Relaxed crystal structures

NbWSeS3 (Pm), relaxed in optB86b-vdW:
{"group": "Pm", "cell": {"a": 5.696, "b": 3.289, "c": 6.445, "beta": 107.23}, "sites": [["Nb", "1a", 0, 0, 0], ["W", "1b", 0.4829, 0.5, 0.0004], ["Se", "1a", 0.746, 0, 0.2761], ["S", "1a", 0.571, 0, 0.7564], ["S", "1b", 0.0761, 0.5, 0.7436], ["S", "1b", 0.2478, 0.5, 0.256]]}

NbS2 (R3m), relaxed in optB86b-vdW:
{"group": "R3m", "cell": {"a": 3.322, "c": 18.176}, "sites": [["Nb", "3a", 0, 0, 0], ["S", "3a", 0, 0, 0.2471], ["S", "3a", 0, 0, 0.42]]}

NbS3 (P21/m), relaxed in optB86b-vdW:
{"group": "P2_1/m", "cell": {"a": 4.904, "b": 3.335, "c": 8.954, "beta": 97.99}, "sites": [["Nb", "2e", 0.2916, 0.25, 0.6633], ["S", "2e", 0.7628, 0.25, 0.5507], ["S", "2e", 0.4289, 0.25, 0.1697], ["S", "2e", 0.9019, 0.25, 0.1686]]}

Nb2Se (P4/nmm), relaxed in optB86b-vdW:
{"group": "P4/nmm", "origin": 2, "cell": {"a": 3.387, "c": 9.889}, "sites": [["Nb", "2c", 0.25, 0.25, 0.0755], ["Nb", "2c", 0.25, 0.25, 0.7565], ["Se", "2c", 0.25, 0.25, 0.3632]]}

Nb2Se (I4/mmm), relaxed in optB86b-vdW:
{"group": "I4/mmm", "cell": {"a": 3.38, "c": 21.348}, "sites": [["Nb", "4e", 0, 0, 0.215], ["Nb", "4e", 0, 0, 0.3624], ["Se", "4e", 0, 0, 0.0811]]}

NbS2 (P-6m2), relaxed in optB86b-vdW:
{"group": "P-6m2", "cell": {"a": 3.323, "c": 6.522}, "sites": [["Nb", "1a", 0, 0, 0], ["S", "2h", "1/3", "2/3", 0.2404]]}

Nb2SeS3 (Pm), relaxed in optB86b-vdW:
{"group": "Pm", "cell": {"a": 5.821, "b": 3.355, "c": 6.436, "beta": 106.89}, "sites": [["Nb", "1a", 0, 0, 0], ["Nb", "1b", 0.4801, 0.5, -0.0032], ["Se", "1a", 0.7463, 0, 0.2764], ["S", "1a", 0.5805, 0, 0.7537], ["S", "1b", 0.072, 0.5, 0.7423], ["S", "1b", 0.2392, 0.5, 0.2555]]}

NbSe2 (R3m), relaxed in optB86b-vdW:
{"group": "R3m", "cell": {"a": 3.449, "c": 19.082}, "sites": [["Nb", "3a", 0, 0, 0], ["Se", "3a", 0, 0, 0.2453], ["Se", "3a", 0, 0, 0.4218]]}

Nb2SeS3 (Pm), relaxed in r2SCAN+rVV10:
{"group": "Pm", "cell": {"a": 5.842, "b": 3.371, "c": 6.536, "beta": 107.2}, "sites": [["Nb", "1a", 0, 0, 0], ["Nb", "1b", 0.4918, 0.5, -0.0006], ["Se", "1a", 0.754, 0, 0.274], ["S", "1a", 0.5851, 0, 0.7576], ["S", "1b", 0.0815, 0.5, 0.7499], ["S", "1b", 0.2467, 0.5, 0.2498]]}

NbSeS2 (P21/m), relaxed in optB86b-vdW:
{"group": "P2_1/m", "cell": {"a": 5.038, "b": 3.375, "c": 9.154, "beta": 100.3}, "sites": [["Nb", "2e", 0.3051, 0.25, 0.6584], ["S", "2e", 0.7676, 0.25, 0.5502], ["S", "2e", 0.4114, 0.25, 0.1775], ["Se", "2e", 0.8873, 0.25, 0.1632]]}
